Relaxed structures: Cmcm YGe3(010) on Pm-3m ZrIr3(100)

1 cell of YGe3(010) on 1 of ZrIr3(100), with [100] along [010]; the film is strained by +1.5% and −1.4% in the plane and +0.2% along its normal. The learned potential PET-MAD placed the film on the substrate, for up to three pairs of terminations. DFT then relaxed up to 6 Å on each side of the interface, with the rest of the substrate held and the rest of the film rigid, and the same atoms of each slab alone.

The interface (12 Ge, 9 Ir, 4 Y and 3 Zr atoms), relaxed in r2SCAN+rVV10:
28
Lattice="3.9427 0 0 0 3.9427 0 0 0 44.8" pbc="T T F"
Ir 1.975 1.968 7.346
Zr 0.004 3.942 7.295
Ir 1.973 0 9.238
Ir 0.003 1.969 9.238
Ir 1.971 1.971 11.212
Zr 3.941 0.001 11.254
Ir 1.97 0 13.196
Ir 3.942 1.971 13.203
Zr 3.942 0 15.133
Ir 1.971 1.972 15.181
Ir 1.97 0 17.158
Ir 3.942 1.972 17.197
Ge 3.942 0.001 18.802
Ge 1.971 1.972 18.795
Y 3.942 1.972 21.097
Ge 1.971 0.001 22.112
Ge 1.97 1.973 23.691
Y 3.942 0 24.668
Ge 1.97 0.001 26.919
Ge 0.001 1.969 26.947
Ge 3.942 1.972 29.418
Ge 1.974 3.94 29.39
Y 1.972 1.969 31.669
Ge 0.001 0 32.643
Ge 0 1.972 34.239
Y 1.971 3.941 35.139
Ge 1.998 1.976 37.593
Ge 3.942 3.925 37.584

The strained slab of Cmcm YGe3(010) alone (12 Ge and 4 Y atoms), relaxed in r2SCAN+rVV10:
16
Lattice="3.9427 0 0 0 3.9427 0 0 0 32" pbc="T T F"
Ge 1.928 1.978 6.527
Ge 0.328 0.007 6.611
Y 3.92 1.978 9.003
Ge 1.95 0.007 9.936
Ge 1.972 1.978 11.524
Y 0.002 0.005 12.5
Ge 1.972 0.006 14.752
Ge 0.003 1.975 14.779
Ge 1.976 0.003 17.223
Ge 0.001 1.977 17.25
Y 1.974 1.975 19.501
Ge 0.003 0.005 20.475
Ge 0.002 1.978 22.072
Y 1.973 0.004 22.971
Ge 1.999 1.981 25.425
Ge 0.001 3.93 25.417

The interface (12 Ge, 9 Ir, 4 Y and 3 Zr atoms), relaxed in r2SCAN+rVV10:
28
Lattice="3.9427 0 0 0 3.9427 0 0 0 43.2" pbc="T T F"
Ir 1.975 1.968 6.708
Zr 0.004 3.942 6.657
Ir 1.973 0 8.6
Ir 0.003 1.969 8.599
Zr 3.941 0.001 10.616
Ir 1.971 1.971 10.574
Ir 1.97 0.001 12.568
Ir 3.942 1.972 12.566
Zr 3.942 0.002 14.489
Ir 1.971 1.973 14.558
Ir 1.971 0.006 16.574
Ir 3.942 1.979 16.567
Ge 0 0.014 18.135
Ge 1.971 1.974 18.125
Ge 1.974 1.983 20.549
Ge 0 3.787 20.576
Y 1.97 0.035 22.794
Ge 3.942 2.008 23.768
Ge 3.94 0.038 25.355
Y 1.969 2.008 26.332
Ge 1.971 0.035 28.611
Ge 3.939 2.009 28.583
Ge 1.969 0.037 31.082
Ge 0.001 2.006 31.055
Y 3.942 0.035 33.311
Ge 1.97 2.009 34.282
Ge 1.968 0.036 35.989
Y 3.939 2.01 36.54

The strained slab of Cmcm YGe3(010) alone (12 Ge and 4 Y atoms), relaxed in r2SCAN+rVV10:
16
Lattice="3.9427 0 0 0 3.9427 0 0 0 32" pbc="T T F"
Ge 3.932 0.058 6.764
Ge 1.972 2.034 6.763
Ge 3.942 0.066 9.275
Ge 1.961 2.035 9.267
Y 1.968 0.065 11.52
Ge 3.939 2.038 12.494
Ge 3.938 0.068 14.082
Y 1.967 2.038 15.059
Ge 1.969 0.065 17.337
Ge 3.937 2.039 17.31
Ge 1.967 0.067 19.808
Ge 3.941 2.036 19.781
Y 3.94 0.065 22.037
Ge 1.968 2.039 23.008
Ge 1.965 0.066 24.715
Y 3.937 2.04 25.266

The interface (12 Ge, 9 Ir, 4 Y and 3 Zr atoms), relaxed in r2SCAN+rVV10:
28
Lattice="3.9427 0 0 0 3.9427 0 0 0 44.8" pbc="T T F"
Ir 0.003 1.973 7.209
Ir 1.976 3.937 7.209
Zr 0.003 0.002 9.092
Ir 1.973 1.97 9.052
Ir 0.002 1.971 11.052
Ir 1.973 3.941 11.052
Ir 1.973 1.97 13.021
Zr 0.002 3.942 12.991
Ir 0.002 1.971 15.022
Ir 1.973 3.942 15.022
Zr 0.002 3.942 16.813
Ir 1.973 1.97 17.066
Ge 0.001 1.971 18.923
Ge 1.973 3.942 18.921
Y 0.002 0 21.204
Ge 1.973 1.971 22.214
Ge 1.973 0 23.787
Y 0.002 1.97 24.764
Ge 1.972 1.971 27.015
Ge 0.004 3.939 27.043
Ge 1.976 1.967 29.486
Ge 0.002 3.942 29.514
Y 1.974 3.939 31.765
Ge 0.003 1.97 32.739
Ge 0.002 3.942 34.335
Y 1.974 1.968 35.235
Ge 2 0.003 37.689
Ge 0.002 1.952 37.68
